Relaxed structures: Zn0.25Cd0.75Se/Hg0.5625Cd0.0625Mg0.375Se on Zn0.25Cd0.75Se(001)

Each layer is strained to the substrate's lattice, and an alloy is one quasirandom cell.

Bulk Hg0.5625Cd0.0625Mg0.375Se, strained in its (001) plane (1 Cd, 9 Hg, 6 Mg and 16 Se atoms), relaxed in r2SCAN+rVV10:
32
Lattice="8.4825 0 0 0 8.4825 0 0 0 12.3571" pbc="T T T"
Hg 4.263 0.019 0.723
Hg 8.472 0.006 0.72
Hg 8.457 4.217 0.742
Cd 4.25 4.231 0.757
Se 2.123 0.009 2.31
Se 2.119 4.253 2.296
Se 6.368 0.051 2.363
Se 6.344 4.166 2.354
Hg 2.118 2.133 3.914
Mg 6.363 2.116 3.885
Hg 2.122 6.371 3.908
Hg 6.367 6.351 3.874
Se 4.316 2.186 5.419
Se 8.406 2.186 5.424
Se 4.25 6.312 5.499
Se 8.478 6.313 5.502
Hg 4.267 0.029 6.984
Hg 8.465 0.03 6.99
Mg 4.264 4.217 6.985
Mg 8.459 4.217 6.989
Se 2.122 4.136 8.409
Se 6.36 4.245 8.485
Se 6.362 0.02 8.632
Se 2.127 0.06 8.557
Mg 2.142 2.15 10.04
Mg 6.362 2.175 10.016
Hg 2.115 6.295 9.989
Mg 6.339 6.335 9.984
Se 0.005 2.123 11.45
Se 4.256 2.157 11.477
Se 4.297 6.338 11.53
Se 8.407 6.345 11.507

A superlattice of the two layers (19 Cd, 15 Hg, 7 Mg, 48 Se and 7 Zn atoms), relaxed in r2SCAN:
96
Lattice="8.4825 0 0 0 8.4825 0 0 0 36.513" pbc="T T T"
Cd 0.051 4.223 0.743
Cd 4.178 4.221 0.748
Zn 0.05 0.001 0.784
Cd 4.187 0.002 0.78
Se 6.469 8.459 2.132
Se 6.356 4.253 2.214
Se 2.014 8.48 2.315
Se 2.116 4.234 2.397
Zn 2.094 2.098 3.682
Cd 6.367 2.091 3.692
Zn 2.097 6.375 3.687
Cd 6.37 6.381 3.756
Se 0.108 2.12 5.116
Se 4.116 2.108 5.087
Se 4.099 6.363 5.134
Se 0.132 6.355 5.164
Cd 0.063 0.019 6.699
Cd 4.172 0.017 6.694
Cd 0.05 4.215 6.712
Cd 4.162 4.212 6.702
Se 6.36 0.002 8.173
Se 6.356 4.24 8.206
Se 2.118 0.109 8.343
Se 2.1 4.117 8.373
Zn 2.1 2.095 9.782
Cd 6.394 2.104 9.782
Cd 2.101 6.368 9.766
Cd 6.402 6.381 9.77
Se 4.123 2.119 11.169
Se 0.129 2.009 11.271
Se 4.242 6.356 11.279
Se 0.022 6.475 11.38
Zn 0.078 0.029 12.772
Cd 4.158 0.029 12.783
Cd 0.076 4.211 12.762
Cd 4.144 4.205 12.786
Se 6.474 0.042 14.08
Se 6.357 4.224 14.202
Se 2.005 0.008 14.343
Se 2.103 4.24 14.462
Zn 2.089 2.092 15.731
Cd 6.377 2.092 15.728
Zn 2.091 6.397 15.73
Cd 6.38 6.414 15.654
Se 4.123 2.105 17.113
Se 0.087 6.378 17.145
Se 4.143 6.396 17.092
Se 0.104 2.103 17.163
Hg 0.024 4.246 18.74
Cd 4.198 4.259 18.652
Hg 4.202 0.001 18.751
Hg 0.038 8.471 18.78
Se 6.353 0.029 20.332
Se 6.317 4.169 20.252
Se 2.149 4.269 20.314
Se 2.128 0.01 20.405
Mg 6.364 2.124 21.81
Hg 6.358 6.313 21.838
Hg 2.129 2.171 21.956
Hg 2.125 6.352 21.964
Se 4.357 2.209 23.405
Se 8.378 2.21 23.399
Se 4.275 6.313 23.51
Se 8.449 6.312 23.5
Hg 4.28 0.054 24.964
Hg 8.453 0.051 24.966
Mg 4.272 4.224 24.985
Mg 8.458 4.225 24.986
Se 2.127 4.138 26.382
Se 2.128 0.068 26.53
Se 6.363 4.241 26.47
Se 6.363 0.018 26.628
Mg 2.139 2.158 28.012
Mg 6.349 2.176 27.992
Hg 2.139 6.301 27.967
Mg 6.351 6.324 27.959
Se 8.478 2.15 29.397
Se 4.252 2.191 29.451
Se 4.32 6.308 29.513
Se 8.416 6.327 29.466
Hg 4.289 0.024 31.006
Hg 8.448 0.016 30.987
Hg 8.445 4.214 31.082
Cd 4.28 4.228 31.152
Se 2.117 0.013 32.542
Se 2.106 4.236 32.641
Se 6.38 0.077 32.666
Se 6.381 4.167 32.761
Hg 2.083 2.084 34.207
Hg 2.085 6.411 34.167
Hg 6.414 6.403 34.224
Mg 6.409 2.084 34.262
Se 4.29 2.103 35.698
Se 4.22 6.362 35.737
Se 8.454 1.988 35.828
Se 0.041 6.477 35.864
